Relaxed point defects in ZrTiN2S (P63mc)

Each is one defect in a periodic cell, named by the atoms that it adds and removes. Nearby atoms may have rearranged, and its site needn't be the most stable one. Unless it was free, the lattice is the bulk crystal's, which may come from another functional.

Zr in place of one S atom (N36S17Ti18Zr19, charge +5, atomic moments summing to 0.8 μB), relaxed in r2SCAN:
90
Lattice="10.5421 0 0 5.271 9.1297 0 0 0 12.5174" pbc="T T T"
N 10.543 4.08 0.621
N 8.887 7.031 0.587
N 12.2 7.032 0.588
N 1.718 1.006 0.667
N 5.27 1.028 0.674
N 8.82 1.011 0.66
N 3.537 4.072 0.671
N 6.999 4.079 0.67
N 5.269 7.301 0.92
Zr 7.196 8.11 0.935
Zr 13.882 8.114 0.931
Zr 10.539 2.092 1.091
Zr 3.507 2.035 1.213
Zr 7.029 2.039 1.212
Zr 8.8 5.04 1.172
Zr 12.279 5.041 1.173
Zr 5.265 5.097 1.175
Zr 10.54 8.12 1.21
S 8.7 9.103 3.033
S 12.395 9.107 3.035
S 8.812 3.006 3.051
S 12.273 3.001 3.056
S 5.27 3.063 3.067
S 7.062 6.141 3.08
S 10.543 6.073 3.076
S 14.022 6.125 3.077
Zr 5.264 7.809 3.17
Ti 3.525 2.014 4.893
Ti 7.02 2.016 4.895
Ti 5.274 4.973 4.96
Ti 8.826 5.043 5.001
Ti 12.267 5.039 4.999
Ti 10.545 8.088 4.975
Ti 10.545 2.047 5.061
N 1.67 0.934 5.204
N 8.87 0.944 5.209
N 5.271 1.011 5.206
N 3.526 4.032 5.235
N 7.02 4.035 5.234
N 5.271 7.281 5.195
Ti 7.204 8.106 5.193
Ti 13.883 8.109 5.199
N 10.542 4.06 5.294
N 8.853 7.066 5.322
N 12.237 7.068 5.321
N 3.478 2 6.888
N 7.056 2.003 6.891
N 5.269 5.11 6.897
N 10.543 2.028 6.992
N 8.78 5.051 6.971
N 12.305 5.051 6.968
N 10.543 8.129 6.978
N 7.058 8.096 7.072
N 14.028 8.1 7.076
Zr 1.762 1.026 7.537
Zr 5.271 1.026 7.461
Zr 8.781 1.029 7.538
Zr 3.522 4.036 7.47
Zr 7.023 4.039 7.472
Zr 10.544 4.05 7.526
Zr 5.273 7.091 7.549
Zr 8.827 7.077 7.567
Zr 12.262 7.077 7.566
S 3.534 0.027 9.337
S 7.008 0.03 9.338
S 1.775 3.037 9.319
S 8.769 3.038 9.319
S 5.27 3.059 9.325
S 3.528 6.053 9.332
S 7.015 6.052 9.333
S 10.543 0.006 9.364
S 10.544 6.062 9.363
Ti 1.774 1.056 11.137
Ti 8.766 1.06 11.135
Ti 10.541 4.047 11.134
Ti 5.266 7.113 11.113
Ti 8.845 7.064 11.113
Ti 12.236 7.064 11.109
Ti 5.27 1.015 11.183
Ti 3.495 4.076 11.186
Ti 7.042 4.077 11.186
N 7.07 8.078 11.408
N 14.017 8.083 11.405
N 3.477 2.036 11.503
N 7.058 2.04 11.501
N 10.542 2.062 11.451
N 8.774 5.025 11.462
N 12.309 5.028 11.462
N 5.264 5.211 11.54
N 10.543 8.147 11.455

Ti in place of one N atom (N35S18Ti19Zr18, charge +1), relaxed in r2SCAN:
90
Lattice="10.5421 0 0 5.271 9.1297 0 0 0 12.5174" pbc="T T T"
N 1.511 1.156 0.436
N 9.037 1.163 0.43
N 10.541 3.772 0.433
N 3.507 4.059 0.679
N 7.031 4.059 0.679
N 5.267 7.109 0.678
N 5.271 1.021 0.757
N 8.781 7.105 0.756
N 12.301 7.104 0.756
Zr 3.466 2.026 1.167
Zr 7.072 2.027 1.166
Zr 8.812 5.039 1.165
Zr 12.268 5.039 1.166
Zr 5.267 5.074 1.226
Zr 7.005 8.163 1.163
Zr 14.074 8.162 1.163
Zr 10.541 8.12 1.273
Zr 10.539 2.033 1.686
S 3.441 0.043 3.03
S 7.102 0.045 3.029
S 10.541 6.007 3.029
S 5.27 3.043 3.055
S 1.824 3.082 3.109
S 8.715 3.083 3.114
S 7.027 6.09 3.05
S 14.054 6.089 3.056
S 5.269 9.052 3.115
Ti 3.516 2.041 4.949
Ti 7.034 2.043 4.95
Ti 5.272 5.073 4.884
Ti 12.311 5.064 4.949
Ti 7.019 8.112 4.95
Ti 14.072 8.11 4.949
Ti 8.779 5.063 4.951
Ti 10.544 8.117 4.974
Ti 10.547 2.027 5.053
N 5.272 1.021 5.233
N 3.516 4.058 5.247
N 7.025 4.063 5.247
N 5.273 7.096 5.247
N 8.781 7.102 5.237
N 12.305 7.1 5.234
N 1.742 1.024 5.271
N 8.803 1.024 5.271
N 10.544 4.039 5.27
N 3.49 2.044 6.95
N 7.05 2.046 6.947
N 8.783 5.047 6.946
N 12.299 5.049 6.949
N 5.267 5.074 6.887
N 7.002 8.13 6.948
N 10.542 8.118 6.908
N 14.079 8.129 6.949
N 10.542 2.031 7.03
Zr 5.271 1.034 7.449
Zr 12.312 7.097 7.45
Zr 1.772 1.008 7.497
Zr 8.772 1.009 7.494
Zr 3.541 4.076 7.464
Zr 6.999 4.08 7.46
Zr 10.544 4.08 7.493
Zr 5.272 7.071 7.463
Zr 8.773 7.097 7.451
S 10.541 6.165 9.233
S 8.851 9.092 9.231
S 12.232 9.096 9.226
S 5.273 3.059 9.267
S 3.526 6.079 9.269
S 7.016 6.077 9.264
S 10.541 0.098 9.556
S 8.871 2.997 9.56
S 12.216 2.998 9.557
Ti 8.394 0.792 11.05
Ti 2.148 0.785 11.056
Ti 10.537 4.511 11.054
Ti 3.53 4.066 11.215
Ti 7.005 4.066 11.213
Ti 5.267 7.074 11.209
Ti 5.269 0.986 11.266
Ti 8.814 7.119 11.272
Ti 12.271 7.115 11.268
Ti 10.552 2.032 11.432
N 3.642 2.042 11.519
N 6.905 2.035 11.519
N 5.272 5.074 11.505
N 8.709 5.178 11.524
N 12.369 5.179 11.521
N 7.078 7.996 11.519
N 13.996 8.011 11.517
N 10.54 8.117 11.554

Ti in place of one N atom (N35S18Ti19Zr18, charge +3, atomic moments summing to 1.7 μB), loosely relaxed in r2SCAN:
90
Lattice="10.5421 0 0 5.271 9.1297 0 0 0 12.5174" pbc="T T T"
N 8.804 7.113 0.646
N 1.795 1.015 0.673
N 5.275 1.009 0.67
N 3.529 4.065 0.707
N 7.052 4.095 0.681
N 10.563 4.091 0.666
N 5.316 7.097 0.683
N 12.297 7.106 0.666
N 8.797 1.02 0.996
Zr 10.631 2.08 1.149
Zr 3.536 2.035 1.247
Zr 6.966 2.086 1.153
Zr 8.806 5.112 1.19
Zr 12.316 5.086 1.245
Zr 14.076 8.031 1.152
Zr 7.074 8.11 1.192
Zr 10.531 8.106 1.19
Zr 5.286 5.077 1.266
S 3.518 0.012 3.103
S 1.764 3.046 3.09
S 5.299 3.045 3.081
S 8.821 3.252 3.111
S 3.532 6.107 3.08
S 7.057 6.099 3.089
S 10.557 6.08 3.102
S 12.133 9.032 3.139
S 5.47 9.052 3.117
Ti 8.79 1.014 3.261
Ti 10.705 2.119 4.945
Ti 3.531 2.053 5.027
Ti 5.288 5.076 5.013
Ti 8.798 5.095 5.022
Ti 12.336 5.065 5.024
Ti 7.059 8.107 5.02
Ti 10.536 8.106 5.017
Ti 6.939 2.106 5.087
Ti 14.083 7.993 5.088
N 5.254 1.048 5.322
N 8.897 1.081 5.28
N 3.541 4.072 5.307
N 7.025 4.082 5.326
N 5.295 7.081 5.325
N 8.802 7.107 5.302
N 12.325 7.065 5.321
N 1.747 1.073 5.382
N 10.587 4.013 5.384
N 3.532 2.047 7.014
N 7.045 2.026 7.025
N 5.288 5.081 7.009
N 8.809 5.083 6.989
N 12.323 5.076 7.013
N 7.052 8.13 6.986
N 10.565 8.126 6.988
N 14.065 8.129 7.022
Zr 1.787 1.029 7.54
Zr 8.822 1.034 7.477
Zr 10.57 4.075 7.54
Zr 8.809 7.114 7.533
Zr 5.282 1.023 7.559
Zr 3.54 4.072 7.556
Zr 7.049 4.074 7.556
Zr 5.298 7.11 7.556
Zr 12.312 7.106 7.557
S 10.555 0.072 9.293
S 8.852 3.019 9.297
S 12.275 3.027 9.335
S 3.526 0.012 9.364
S 7.068 0.02 9.376
S 5.302 3.053 9.393
S 3.54 6.107 9.392
S 7.053 6.1 9.371
S 10.56 6.09 9.365
Ti 1.793 1.015 11.199
Ti 5.278 1.009 11.193
Ti 8.808 1.022 11.207
Ti 3.54 4.068 11.238
Ti 7.04 4.086 11.217
Ti 10.563 4.084 11.195
Ti 5.307 7.092 11.219
Ti 8.801 7.106 11.169
Ti 12.304 7.101 11.189
N 3.53 2.039 11.514
N 7.095 2.03 11.535
N 10.522 2.016 11.532
N 5.294 5.081 11.536
N 8.804 5.08 11.493
N 12.321 5.078 11.512
N 7.042 8.126 11.494
N 10.557 8.123 11.494
N 14.098 8.169 11.533

Ti in place of one N atom (N35S18Ti19Zr18, charge +5), relaxed in r2SCAN:
90
Lattice="10.5421 0 0 5.271 9.1297 0 0 0 12.5174" pbc="T T T"
N 1.763 1.014 0.689
N 5.276 1.006 0.696
N 8.788 1.013 0.688
N 3.519 4.06 0.68
N 7.025 4.061 0.681
N 10.545 4.061 0.693
N 5.272 7.094 0.682
N 8.795 7.108 0.694
N 12.294 7.109 0.699
Zr 7.008 2.034 1.248
Zr 10.544 2.027 1.233
Zr 8.769 5.088 1.25
Zr 7.034 8.093 1.25
Zr 10.542 8.115 1.247
Zr 3.537 2.033 1.251
Zr 5.27 5.071 1.251
Zr 12.315 5.089 1.253
Zr 14.052 8.093 1.252
S 1.76 3.044 3.034
S 8.785 3.044 3.033
S 5.274 9.128 3.034
S 3.49 0.011 3.101
S 7.056 0.016 3.107
S 5.272 3.043 3.063
S 3.517 6.085 3.063
S 7.025 6.083 3.064
S 10.541 6.057 3.104
Ti 10.541 2.033 4.689
Ti 3.522 2.039 4.901
Ti 7.016 2.037 4.9
Ti 5.271 5.069 4.852
Ti 8.769 5.072 4.899
Ti 12.315 5.072 4.901
Ti 7.02 8.102 4.897
Ti 10.541 8.114 4.923
Ti 14.061 8.097 4.902
N 5.266 1.037 5.218
N 3.514 4.058 5.19
N 7.025 4.055 5.189
N 5.268 7.101 5.19
N 8.769 7.093 5.218
N 12.317 7.086 5.219
N 1.638 1.086 5.272
N 8.913 1.09 5.277
N 10.542 3.92 5.275
N 5.27 5.073 6.845
N 3.513 2.03 6.892
N 7.021 2.024 6.89
N 8.778 5.076 6.887
N 12.298 5.073 6.892
N 7.025 8.113 6.887
N 10.541 8.116 6.91
N 14.048 8.113 6.889
Zr 1.809 0.984 7.356
Zr 8.736 0.988 7.358
Zr 3.547 4.079 7.378
Zr 6.996 4.076 7.378
Zr 10.538 4.125 7.359
Zr 5.269 7.067 7.378
Zr 5.269 1.014 7.461
Zr 8.788 7.107 7.456
Zr 12.295 7.103 7.461
S 1.884 3.117 9.243
S 8.663 3.104 9.225
S 5.262 8.996 9.23
S 3.506 0.003 9.304
S 7.033 0.002 9.306
S 5.272 3.054 9.295
S 3.525 6.082 9.296
S 7.017 6.081 9.296
S 10.541 6.079 9.305
Ti 10.547 2.036 9.602
Ti 5.276 0.99 11.19
Ti 3.559 4.078 11.244
Ti 6.991 4.078 11.244
Ti 5.274 7.052 11.244
Ti 8.803 7.107 11.191
Ti 12.284 7.112 11.191
Ti 1.963 0.898 11.313
Ti 8.589 0.894 11.311
Ti 10.55 4.292 11.318
N 10.546 2.029 11.428
N 3.555 2.02 11.515
N 6.999 2.022 11.514
N 5.274 5.07 11.523
N 8.776 5.103 11.517
N 12.312 5.109 11.517
N 7.049 8.087 11.517
N 10.546 8.115 11.505
N 14.038 8.088 11.515

Ti in place of one N atom (N35S18Ti19Zr18, charge +7), loosely relaxed in r2SCAN:
90
Lattice="10.5421 0 0 5.271 9.1297 0 0 0 12.5174" pbc="T T T"
N 1.632 1.08 0.54
N 8.906 1.086 0.538
N 10.538 3.908 0.534
N 5.267 1.007 0.74
N 3.507 4.055 0.701
N 7.034 4.054 0.698
N 5.266 7.106 0.701
N 8.791 7.112 0.738
N 12.295 7.103 0.739
Zr 3.5 2.015 1.233
Zr 7.032 2.016 1.234
Zr 8.795 5.072 1.235
Zr 12.279 5.068 1.232
Zr 7.027 8.127 1.237
Zr 14.048 8.129 1.235
Zr 5.268 5.069 1.287
Zr 10.543 8.114 1.294
Zr 10.537 2.026 1.428
S 3.462 0.028 3.085
S 7.079 0.032 3.081
S 1.77 3.05 3.075
S 5.271 3.037 3.066
S 8.769 3.052 3.08
S 10.541 6.024 3.074
S 7.031 6.086 3.065
S 14.051 6.087 3.071
S 5.271 9.109 3.081
Ti 10.544 2.031 4.753
Ti 3.548 2.061 4.89
Ti 6.998 2.062 4.893
Ti 5.273 5.071 4.851
Ti 8.743 5.081 4.892
Ti 12.35 5.078 4.889
Ti 7.017 8.075 4.893
Ti 14.072 8.071 4.892
Ti 10.544 8.116 4.95
N 5.275 1.041 5.223
N 1.675 1.067 5.241
N 8.863 1.059 5.238
N 10.55 3.96 5.237
N 3.531 4.063 5.208
N 7.012 4.071 5.208
N 5.278 7.082 5.21
N 8.776 7.092 5.225
N 12.316 7.093 5.221
N 3.525 2.055 6.916
N 7.02 2.06 6.917
N 5.267 5.073 6.867
N 8.759 5.062 6.908
N 12.332 5.069 6.909
N 7.01 8.101 6.913
N 10.544 8.122 6.921
N 14.078 8.091 6.914
Zr 1.866 0.961 7.304
Zr 8.681 0.954 7.297
Zr 10.55 4.189 7.3
N 10.531 2.029 7.448
Zr 3.568 4.09 7.427
Zr 6.978 4.095 7.423
Zr 5.277 7.044 7.426
Zr 5.275 1.031 7.47
Zr 8.781 7.098 7.465
Zr 12.31 7.098 7.466
Ti 10.546 2.033 9.31
S 5.274 3.06 9.315
S 3.53 6.08 9.314
S 7.013 6.075 9.304
S 10.542 6.097 9.282
S 8.797 9.12 9.298
S 12.289 9.124 9.292
S 1.869 3.101 9.643
S 8.685 3.096 9.695
S 5.267 9.025 9.698
Ti 2.063 0.825 11.193
Ti 8.467 0.833 11.19
Ti 5.266 0.973 11.229
Ti 10.53 4.423 11.193
Ti 8.825 7.127 11.238
Ti 12.266 7.117 11.231
Ti 3.565 4.085 11.282
Ti 6.961 4.086 11.28
Ti 5.267 7.032 11.282
N 3.598 1.993 11.54
N 6.931 1.991 11.54
N 8.775 5.177 11.543
N 12.308 5.164 11.536
N 7.1 8.049 11.541
N 10.548 8.116 11.536
N 13.978 8.055 11.538
N 5.269 5.069 11.558

Ti in place of one N atom (N35S18Ti19Zr18, charge +2, atomic moments summing to 0.9 μB), relaxed in r2SCAN:
90
Lattice="10.5421 0 0 5.271 9.1297 0 0 0 12.5174" pbc="T T T"
N 1.5 1.161 0.422
N 9.046 1.164 0.422
N 10.541 3.762 0.422
N 5.268 1.024 0.749
N 3.502 4.064 0.663
N 7.039 4.058 0.66
N 5.263 7.11 0.666
N 8.777 7.11 0.748
N 12.3 7.107 0.751
Zr 3.465 2.03 1.167
Zr 7.069 2.029 1.166
Zr 8.813 5.043 1.164
Zr 12.266 5.043 1.169
Zr 5.269 5.074 1.22
Zr 7.001 8.164 1.165
Zr 14.073 8.161 1.17
Zr 10.538 8.122 1.277
Zr 10.539 2.031 1.699
S 3.439 0.046 3.03
S 7.1 0.048 3.03
S 5.271 3.045 3.045
S 10.54 6.006 3.024
S 7.027 6.089 3.042
S 14.054 6.089 3.05
S 1.829 3.084 3.111
S 8.711 3.085 3.115
S 5.268 9.049 3.12
Ti 5.274 5.071 4.883
Ti 7.019 8.11 4.949
Ti 14.073 8.107 4.949
Ti 3.514 2.04 4.95
Ti 7.036 2.041 4.952
Ti 8.78 5.062 4.953
Ti 12.314 5.063 4.951
Ti 10.544 8.117 4.977
Ti 10.547 2.025 5.051
N 5.272 1.023 5.237
N 3.517 4.059 5.248
N 7.026 4.062 5.249
N 5.273 7.091 5.247
N 8.781 7.099 5.239
N 12.306 7.098 5.237
N 1.742 1.023 5.274
N 8.804 1.021 5.274
N 10.547 4.036 5.272
N 5.269 5.07 6.889
N 10.543 8.115 6.913
N 3.489 2.045 6.957
N 7.051 2.043 6.955
N 10.541 2.029 7.034
N 8.787 5.047 6.952
N 12.299 5.048 6.955
N 7.001 8.127 6.952
N 14.081 8.126 6.953
Zr 1.775 1.006 7.496
Zr 5.271 1.035 7.452
Zr 8.775 1.004 7.489
Zr 3.545 4.078 7.465
Zr 6.999 4.08 7.461
Zr 10.547 4.074 7.486
Zr 5.273 7.066 7.464
Zr 8.771 7.097 7.452
Zr 12.315 7.097 7.452
S 10.543 6.166 9.24
S 8.855 9.088 9.237
S 12.232 9.092 9.235
S 5.274 3.058 9.273
S 3.526 6.079 9.28
S 7.018 6.076 9.271
S 10.541 0.105 9.576
S 8.87 2.997 9.588
S 12.211 2.994 9.58
Ti 2.151 0.784 11.048
Ti 8.396 0.781 11.04
Ti 10.545 4.515 11.033
Ti 3.529 4.07 11.203
Ti 7.012 4.065 11.198
Ti 5.268 7.071 11.199
Ti 5.259 0.99 11.257
Ti 8.806 7.133 11.265
Ti 12.269 7.125 11.26
N 3.639 2.045 11.514
N 6.9 2.017 11.514
Ti 10.551 2.032 11.481
N 5.278 5.067 11.497
N 8.734 5.195 11.516
N 12.345 5.19 11.516
N 7.073 8 11.514
N 13.986 8.022 11.516
N 10.548 8.111 11.554

Ti in place of one N atom (N35S18Ti19Zr18, charge +4, atomic moments summing to 0.8 μB), relaxed in r2SCAN:
90
Lattice="10.5421 0 0 5.271 9.1297 0 0 0 12.5174" pbc="T T T"
N 8.819 7.119 0.643
N 1.798 1.011 0.671
N 5.28 1.011 0.679
N 3.53 4.064 0.708
N 7.054 4.094 0.678
N 10.562 4.094 0.666
N 5.317 7.1 0.679
N 12.304 7.108 0.675
N 8.807 1.025 1.025
Zr 6.976 2.083 1.15
Zr 10.637 2.083 1.13
Zr 14.079 8.038 1.146
Zr 3.537 2.034 1.244
Zr 8.807 5.121 1.177
Zr 12.318 5.086 1.242
Zr 7.084 8.105 1.178
Zr 10.542 8.111 1.195
Zr 5.288 5.079 1.258
S 3.524 0.01 3.113
S 1.762 3.046 3.098
S 5.297 3.047 3.086
S 8.811 3.267 3.11
S 3.533 6.102 3.085
S 7.062 6.1 3.096
S 10.559 6.085 3.112
S 5.482 9.031 3.112
S 12.182 9.059 3.179
Ti 8.862 1.049 3.287
Ti 10.722 2.137 4.948
Ti 3.513 2.056 5.022
Ti 5.277 5.07 4.998
Ti 8.791 5.103 5.035
Ti 12.329 5.052 5.022
Ti 7.061 8.097 5.033
Ti 10.529 8.103 5.02
Ti 6.886 2.115 5.093
Ti 14.061 7.941 5.09
N 8.882 1.077 5.25
N 5.239 1.054 5.324
N 3.53 4.065 5.306
N 7.013 4.081 5.32
N 12.322 7.05 5.324
N 5.288 7.073 5.318
N 8.801 7.107 5.309
N 1.732 1.062 5.391
N 10.572 4.017 5.394
N 3.527 2.045 7.013
N 7.043 2.033 7.003
N 5.281 5.079 7.003
N 8.798 5.088 6.994
N 12.32 5.076 7.014
N 7.049 8.12 6.992
N 10.565 8.126 6.984
N 14.069 8.129 7.001
Zr 8.798 1.022 7.489
Zr 8.808 7.115 7.545
Zr 1.796 1.018 7.55
Zr 5.273 1.02 7.563
Zr 3.534 4.069 7.559
Zr 7.04 4.081 7.558
Zr 10.565 4.093 7.552
Zr 5.297 7.102 7.557
Zr 12.307 7.102 7.563
S 10.547 0.071 9.29
S 8.848 3.012 9.293
S 12.27 3.023 9.333
S 3.53 0.01 9.365
S 7.07 0.022 9.362
S 5.303 3.048 9.389
S 3.537 6.11 9.388
S 7.051 6.099 9.368
S 10.562 6.095 9.368
Ti 1.799 1.013 11.195
Ti 5.284 1.01 11.2
Ti 8.812 1.023 11.179
Ti 3.54 4.068 11.239
Ti 7.043 4.086 11.212
Ti 10.565 4.088 11.193
Ti 5.311 7.091 11.212
Ti 8.809 7.109 11.164
Ti 12.307 7.103 11.196
N 3.534 2.035 11.514
N 7.104 2.027 11.534
N 10.519 2.013 11.522
N 5.294 5.081 11.531
N 8.806 5.083 11.486
N 12.321 5.083 11.512
N 7.048 8.123 11.488
N 10.567 8.127 11.494
N 14.101 8.179 11.532

Ti in place of one N atom (N35S18Ti19Zr18, charge +6, atomic moments summing to 0.7 μB), loosely relaxed in r2SCAN:
90
Lattice="10.5421 0 0 5.271 9.1297 0 0 0 12.5174" pbc="T T T"
N 1.649 1.069 0.575
N 8.891 1.074 0.569
N 10.536 3.935 0.574
N 5.265 1.005 0.731
N 7.031 4.049 0.691
N 3.504 4.051 0.696
N 5.264 7.106 0.692
N 8.793 7.108 0.727
N 12.289 7.1 0.729
Zr 3.503 2.014 1.236
Zr 7.027 2.013 1.235
Zr 8.791 5.071 1.234
Zr 12.281 5.069 1.233
Zr 7.029 8.121 1.236
Zr 14.042 8.121 1.236
Zr 5.265 5.068 1.273
Zr 10.54 8.113 1.284
Zr 10.537 2.027 1.402
S 3.467 0.022 3.086
S 7.075 0.026 3.079
S 1.763 3.047 3.079
S 5.271 3.039 3.07
S 8.776 3.049 3.083
S 10.539 6.035 3.085
S 7.027 6.086 3.065
S 14.052 6.087 3.072
S 5.27 9.118 3.084
Ti 10.548 2.035 4.772
Ti 3.548 2.061 4.892
Ti 7.004 2.061 4.897
Ti 5.274 5.071 4.862
Ti 8.75 5.081 4.903
Ti 12.345 5.082 4.894
Ti 7.015 8.084 4.905
Ti 14.075 8.08 4.901
Ti 10.545 8.117 4.955
N 5.28 1.034 5.222
N 1.68 1.068 5.249
N 8.864 1.063 5.249
N 10.551 3.968 5.249
N 3.531 4.064 5.207
N 7.015 4.071 5.213
N 5.277 7.086 5.215
N 8.771 7.095 5.234
N 12.318 7.101 5.226
N 3.533 2.053 6.904
N 7.021 2.058 6.911
N 5.27 5.074 6.874
N 8.765 5.063 6.912
N 12.331 5.075 6.904
N 7.009 8.109 6.918
N 10.543 8.118 6.927
N 14.078 8.1 6.915
Zr 1.87 0.972 7.327
Zr 8.686 0.964 7.319
Zr 10.555 4.185 7.328
Zr 3.566 4.089 7.428
Zr 6.984 4.092 7.429
Zr 5.277 7.05 7.431
Zr 5.277 1.029 7.47
N 10.538 2.032 7.455
Zr 8.778 7.1 7.472
Zr 12.313 7.102 7.47
S 3.514 0 9.299
S 7.027 -0.001 9.292
S 5.276 3.054 9.311
S 3.527 6.087 9.307
S 7.014 6.08 9.299
S 10.543 6.084 9.293
Ti 10.549 2.041 9.36
S 1.901 3.114 9.533
S 8.663 3.095 9.608
S 5.262 9.019 9.639
Ti 8.498 0.848 11.203
Ti 2.025 0.851 11.206
Ti 5.263 0.975 11.226
Ti 10.533 4.36 11.204
Ti 8.816 7.116 11.235
Ti 12.265 7.107 11.227
Ti 3.55 4.077 11.268
Ti 6.973 4.082 11.267
Ti 5.268 7.038 11.269
N 3.584 1.998 11.537
N 6.941 1.985 11.538
N 5.268 5.068 11.545
N 12.31 5.143 11.534
N 8.767 5.155 11.536
N 7.091 8.055 11.537
N 10.545 8.115 11.529
N 13.978 8.061 11.534

Ti in place of one S atom (N36S17Ti19Zr18, charge +2, atomic moments summing to 1.5 μB), loosely relaxed in r2SCAN:
90
Lattice="10.5421 0 0 5.271 9.1297 0 0 0 12.5174" pbc="T T T"
N 10.544 4.021 0.624
N 3.51 4.051 0.65
N 7.035 4.052 0.647
N 8.832 7.057 0.627
N 12.256 7.055 0.629
N 1.75 1.023 0.66
N 5.271 1.008 0.671
N 8.788 1.022 0.661
N 5.271 7.162 0.942
Zr 5.27 5.025 1.149
Zr 7.139 8.142 1.108
Zr 13.939 8.139 1.113
Zr 3.51 2.024 1.205
Zr 7.026 2.027 1.205
Zr 10.536 2.027 1.178
Zr 8.811 5.035 1.161
Zr 12.269 5.035 1.164
Zr 10.541 8.101 1.216
S 5.271 3.046 3.049
S 8.808 3.01 3.048
S 10.544 6.061 3.043
S 1.735 3.007 3.051
S 7.125 6.011 3.08
S 13.965 5.997 3.086
S 8.773 9.118 3.052
S 12.311 9.119 3.055
Ti 5.268 7.39 3.151
Ti 5.269 4.946 4.949
Ti 3.519 2.023 4.963
Ti 7.018 2.026 4.961
Ti 10.542 2.065 4.99
Ti 8.807 5.067 4.985
Ti 12.278 5.065 4.983
Ti 10.544 8.116 4.974
Ti 7.181 8.202 5.017
Ti 13.904 8.202 5.016
N 5.276 7.311 5.101
N 1.758 1.046 5.246
N 8.784 1.052 5.248
N 5.271 1.014 5.258
N 3.521 4.03 5.258
N 7.022 4.036 5.257
N 10.542 4.071 5.273
N 8.838 7.094 5.284
N 12.249 7.096 5.283
N 5.266 5.149 6.881
N 3.514 2.039 6.957
N 7.023 2.042 6.957
N 10.542 2.042 6.957
N 8.777 5.07 6.956
N 12.305 5.071 6.955
N 7.047 8.139 6.976
N 10.542 8.132 6.98
N 14.039 8.14 6.974
Zr 1.764 1.042 7.507
Zr 5.272 1.028 7.501
Zr 8.779 1.043 7.506
Zr 3.526 4.075 7.484
Zr 7.016 4.078 7.484
Zr 10.544 4.066 7.503
Zr 8.798 7.107 7.514
Zr 12.291 7.109 7.514
Zr 5.274 7.156 7.463
S 3.514 0.007 9.345
S 7.03 0.009 9.343
S 10.542 0.003 9.327
S 1.763 3.049 9.326
S 5.271 3.08 9.326
S 8.78 3.05 9.325
S 3.532 6.095 9.316
S 7.009 6.093 9.314
S 10.543 6.082 9.335
Ti 10.542 4.027 11.146
Ti 1.76 1.02 11.172
Ti 5.269 0.997 11.2
Ti 8.779 1.021 11.174
Ti 3.5 4.054 11.176
Ti 7.04 4.053 11.174
Ti 5.27 7.114 11.197
Ti 8.808 7.073 11.159
Ti 12.279 7.072 11.158
N 3.508 2.027 11.49
N 7.032 2.029 11.49
N 10.54 2.013 11.475
N 8.791 5.047 11.464
N 12.296 5.047 11.465
N 5.271 5.135 11.521
N 7.011 8.091 11.485
N 10.545 8.11 11.479
N 14.074 8.092 11.487

Ti in place of one S atom (N36S17Ti19Zr18, charge +4, atomic moments summing to 1.4 μB), relaxed in r2SCAN:
90
Lattice="10.5421 0 0 5.271 9.1297 0 0 0 12.5174" pbc="T T T"
N 3.513 4.036 0.643
N 7.028 4.039 0.643
N 10.544 4.055 0.613
N 8.831 7.051 0.634
N 12.257 7.052 0.639
N 1.725 1.008 0.667
N 5.271 1.002 0.679
N 8.815 1.009 0.668
N 5.271 7.161 0.983
Zr 10.538 2.068 1.14
Zr 5.268 5.01 1.126
Zr 7.136 8.129 1.084
Zr 13.944 8.13 1.086
Zr 3.5 2.011 1.205
Zr 7.036 2.013 1.205
Zr 8.805 5.031 1.158
Zr 12.275 5.031 1.162
Zr 10.541 8.095 1.221
S 5.27 3.016 3.05
S 8.818 3 3.044
S 12.267 2.998 3.047
S 7.122 5.967 3.1
S 13.969 5.954 3.105
S 10.543 6.06 3.063
S 8.746 9.11 3.059
S 12.338 9.112 3.063
Ti 5.271 7.275 3.166
Ti 3.536 2.012 4.942
Ti 7.004 2.016 4.941
Ti 5.27 4.846 4.9
Ti 10.544 2.102 5.031
Ti 8.814 5.073 4.988
Ti 12.275 5.071 4.987
N 5.272 7.55 5.019
Ti 10.544 8.102 4.965
Ti 7.198 8.265 5.086
Ti 13.887 8.269 5.086
N 5.269 1.006 5.249
N 3.527 3.996 5.247
N 7.018 4.001 5.244
N 1.741 1.059 5.251
N 8.799 1.065 5.253
N 10.542 4.083 5.284
N 8.828 7.097 5.288
N 12.257 7.099 5.287
N 5.268 5.207 6.814
N 12.315 5.066 6.949
N 3.514 2.036 6.952
N 7.021 2.039 6.95
N 10.541 2.053 6.977
N 8.77 5.066 6.95
N 7.049 8.144 6.992
N 10.542 8.127 6.975
N 14.035 8.147 6.991
Zr 5.271 1.024 7.504
Zr 1.771 1.064 7.537
Zr 8.77 1.066 7.537
Zr 3.54 4.081 7.472
Zr 7.003 4.084 7.471
Zr 10.544 4.079 7.521
Zr 8.806 7.102 7.523
Zr 12.282 7.103 7.523
Zr 5.273 7.171 7.514
S 3.514 0.003 9.348
S 7.029 0.006 9.346
S 10.541 0.014 9.349
S 1.773 3.06 9.327
S 5.271 3.09 9.319
S 8.77 3.061 9.325
S 3.54 6.095 9.305
S 7.002 6.093 9.307
S 10.543 6.081 9.338
Ti 10.542 4.041 11.132
Ti 1.759 1.021 11.169
Ti 5.27 0.983 11.204
Ti 8.78 1.022 11.168
Ti 3.497 4.046 11.167
Ti 7.042 4.047 11.166
Ti 5.27 7.105 11.151
Ti 8.806 7.068 11.158
Ti 12.278 7.068 11.159
N 3.496 2.009 11.492
N 7.044 2.011 11.492
N 10.541 2.039 11.464
N 8.779 5.046 11.459
N 12.307 5.048 11.46
N 5.27 5.146 11.51
N 7.011 8.073 11.481
N 10.545 8.102 11.485
N 14.075 8.074 11.481
